Relaxed structures: F-43m BeSe(110) on Fm-3m K2Se(111)

5 cells of BeSe(110) on 4 of K2Se(111), with [001] along [10-1]; the film is strained by +4.7% and +2.6% in the plane and −1.5% along its normal. The learned potential PET-MAD placed the film on the substrate, for up to three pairs of terminations. DFT then relaxed up to 6 Å on each side of the interface, with the rest of the substrate held and the rest of the film rigid, and the same atoms of each slab alone.

The interface (50 Be, 40 K and 70 Se atoms), relaxed in r2SCAN+rVV10:
160
Lattice="5.3996 0 0 0 18.7046 0 0 0 53.76" pbc="T T F"
K 2.698 1.564 7.362
K 5.398 6.24 7.362
K 2.698 10.916 7.362
K 5.398 15.592 7.362
Se 0 3.121 8.438
Se 2.7 7.797 8.438
Se 0 12.473 8.438
Se 2.7 17.149 8.438
K 0.006 0.008 9.569
K 2.705 4.685 9.569
K 0.006 9.361 9.569
K 2.705 14.037 9.569
K 0 3.117 11.757
K 2.7 7.794 11.757
K 0 12.47 11.757
K 2.7 17.146 11.757
Se 0 0 12.86
Se 2.7 4.676 12.86
Se 0 9.352 12.86
Se 2.7 14.028 12.86
K 2.7 1.559 13.962
K 0 6.235 13.962
K 2.7 10.911 13.962
K 0 15.587 13.962
K 0 0 16.166
K 2.7 4.676 16.166
K 0 9.352 16.166
K 2.7 14.028 16.166
Se 2.7 1.559 17.268
Se 0 6.235 17.268
Se 2.7 10.911 17.268
Se 0 15.587 17.268
K 0 3.117 18.37
K 2.7 7.794 18.37
K 0 12.47 18.37
K 2.7 17.146 18.37
K 2.7 1.559 20.575
K 0 6.235 20.575
K 2.7 10.911 20.575
K 0 15.587 20.575
Se 0 3.117 21.677
Se 2.7 7.794 21.677
Se 0 12.47 21.677
Se 2.7 17.146 21.677
K 2.7 4.668 22.788
K 0.016 9.361 22.775
K 2.697 14.027 22.809
K 0.013 18.698 22.805
K 0.02 3.054 24.985
K 2.747 7.819 24.97
K 0.006 12.454 24.995
K 2.733 17.153 25.018
Se 2.685 4.634 26.102
Se 0.095 9.355 26.095
Se 2.663 14.008 26.14
Se 0.09 0.001 26.164
K 5.38 6.209 26.94
K 5.338 15.559 27.146
K 2.826 1.581 27.295
K 2.828 10.895 27.273
Se 5.148 2.348 30.125
Se 5.15 6.102 30.199
Se 5.127 9.852 30.156
Se 5.141 13.574 30.166
Se 5.135 17.287 30.166
Be 0.752 0.462 30.616
Be 0.787 4.219 30.616
Be 0.761 7.987 30.651
Be 0.738 11.71 30.692
Be 0.762 15.432 30.7
Be 3.827 2.349 31.938
Se 2.485 0.476 31.967
Se 2.491 4.216 31.984
Be 3.802 6.094 31.967
Se 2.487 7.973 31.992
Be 3.824 9.841 31.968
Se 2.488 11.704 31.997
Be 3.811 13.575 31.958
Se 2.493 15.44 32.011
Be 3.816 17.303 31.96
Be 1.111 0.481 33.802
Se 5.165 2.347 33.79
Be 1.109 4.217 33.804
Se 5.163 6.09 33.801
Be 1.107 7.962 33.812
Se 5.166 9.833 33.807
Be 1.107 11.704 33.816
Se 5.164 13.572 33.802
Be 1.105 15.443 33.818
Se 5.165 17.317 33.802
Se 2.474 0.48 35.591
Be 3.808 2.349 35.592
Se 2.474 4.221 35.591
Be 3.808 6.09 35.592
Se 2.474 7.961 35.591
Be 3.808 9.83 35.592
Se 2.474 11.702 35.591
Be 3.808 13.572 35.592
Se 2.474 15.443 35.591
Be 3.808 17.312 35.592
Be 1.109 0.478 37.388
Se 5.174 2.35 37.388
Be 1.109 4.219 37.388
Se 5.174 6.091 37.388
Be 1.109 7.96 37.388
Se 5.174 9.832 37.388
Be 1.109 11.701 37.388
Se 5.174 13.573 37.388
Be 1.109 15.442 37.388
Se 5.174 17.314 37.388
Se 2.474 0.48 39.184
Be 3.808 2.349 39.184
Se 2.474 4.221 39.184
Be 3.808 6.09 39.184
Se 2.474 7.961 39.184
Be 3.808 9.83 39.184
Se 2.474 11.702 39.184
Be 3.808 13.572 39.184
Se 2.474 15.443 39.184
Be 3.808 17.312 39.184
Be 1.109 0.478 40.98
Se 5.174 2.35 40.98
Be 1.109 4.219 40.98
Se 5.174 6.091 40.98
Be 1.109 7.96 40.98
Se 5.174 9.832 40.98
Be 1.109 11.701 40.98
Se 5.174 13.573 40.98
Be 1.109 15.442 40.98
Se 5.174 17.314 40.98
Se 2.465 0.478 42.768
Be 3.804 2.349 42.754
Se 2.465 4.219 42.768
Be 3.804 6.089 42.754
Se 2.465 7.96 42.768
Be 3.804 9.83 42.754
Se 2.465 11.701 42.768
Be 3.804 13.571 42.754
Se 2.465 15.442 42.768
Be 3.804 17.312 42.754
Be 1.109 0.477 44.604
Se 5.181 2.348 44.569
Be 1.109 4.218 44.604
Se 5.181 6.089 44.569
Be 1.109 7.959 44.604
Se 5.181 9.83 44.569
Be 1.109 11.7 44.604
Se 5.181 13.57 44.569
Be 1.109 15.441 44.604
Se 5.181 17.311 44.569
Be 3.43 2.345 45.884
Be 3.43 6.086 45.884
Be 3.43 9.827 45.884
Be 3.43 13.568 45.884
Be 3.43 17.309 45.884
Se 2.425 0.475 46.405
Se 2.425 4.216 46.405
Se 2.425 7.957 46.405
Se 2.425 11.698 46.405
Se 2.425 15.439 46.405

The strained slab of F-43m BeSe(110) alone (50 Be and 50 Se atoms), relaxed in r2SCAN+rVV10:
100
Lattice="5.3996 0 0 0 18.7046 0 0 0 30.24" pbc="T T F"
Se 5.128 2.345 7
Se 5.129 6.088 7.001
Se 5.127 9.83 7
Se 5.128 13.569 7
Se 5.128 17.308 7
Be 0.733 0.475 7.521
Be 0.733 4.216 7.52
Be 0.733 7.959 7.52
Be 0.734 11.7 7.523
Be 0.734 15.439 7.521
Se 2.485 0.477 8.836
Be 3.814 2.348 8.801
Se 2.485 4.219 8.835
Be 3.813 6.091 8.802
Se 2.483 7.961 8.836
Be 3.813 9.831 8.802
Se 2.485 11.701 8.837
Be 3.814 13.57 8.801
Se 2.485 15.44 8.837
Be 3.814 17.311 8.802
Se 5.168 2.35 10.639
Se 5.171 6.09 10.638
Se 5.169 9.831 10.639
Se 5.169 13.572 10.638
Se 5.169 17.312 10.639
Be 1.108 0.478 10.653
Be 1.11 4.219 10.653
Be 1.109 7.962 10.653
Be 1.108 11.701 10.653
Be 1.109 15.442 10.653
Se 2.48 0.479 12.427
Be 3.814 2.349 12.427
Se 2.48 4.22 12.427
Be 3.814 6.089 12.427
Se 2.48 7.961 12.427
Be 3.814 9.83 12.427
Se 2.48 11.702 12.427
Be 3.814 13.571 12.427
Se 2.48 15.443 12.427
Be 3.814 17.312 12.427
Be 1.114 0.478 14.223
Se 5.18 2.35 14.223
Be 1.114 4.219 14.223
Se 5.18 6.091 14.223
Be 1.114 7.96 14.223
Se 5.18 9.832 14.223
Be 1.114 11.701 14.223
Se 5.18 13.573 14.223
Be 1.114 15.442 14.223
Se 5.18 17.314 14.223
Se 2.48 0.479 16.02
Be 3.814 2.349 16.02
Se 2.48 4.22 16.02
Be 3.814 6.089 16.02
Se 2.48 7.961 16.02
Be 3.814 9.83 16.02
Se 2.48 11.702 16.02
Be 3.814 13.571 16.02
Se 2.48 15.443 16.02
Be 3.814 17.312 16.02
Be 1.114 0.478 17.816
Se 5.18 2.35 17.816
Be 1.114 4.219 17.816
Se 5.18 6.091 17.816
Be 1.114 7.96 17.816
Se 5.18 9.832 17.816
Be 1.114 11.701 17.816
Se 5.18 13.573 17.816
Be 1.114 15.442 17.816
Se 5.18 17.314 17.816
Se 2.47 0.478 19.604
Be 3.81 2.348 19.59
Se 2.47 4.219 19.604
Be 3.81 6.089 19.59
Se 2.47 7.96 19.604
Be 3.81 9.83 19.59
Se 2.47 11.701 19.604
Be 3.81 13.571 19.59
Se 2.47 15.442 19.604
Be 3.81 17.312 19.59
Be 1.115 0.477 21.44
Se 5.187 2.348 21.405
Be 1.115 4.218 21.44
Se 5.187 6.088 21.405
Be 1.115 7.959 21.44
Se 5.187 9.829 21.405
Be 1.115 11.7 21.44
Se 5.187 13.57 21.405
Be 1.115 15.441 21.44
Se 5.187 17.311 21.405
Be 3.435 2.345 22.72
Be 3.435 6.086 22.72
Be 3.435 9.827 22.72
Be 3.435 13.568 22.72
Be 3.435 17.309 22.72
Se 2.43 0.475 23.24
Se 2.43 4.216 23.24
Se 2.43 7.957 23.24
Se 2.43 11.697 23.24
Se 2.43 15.438 23.24
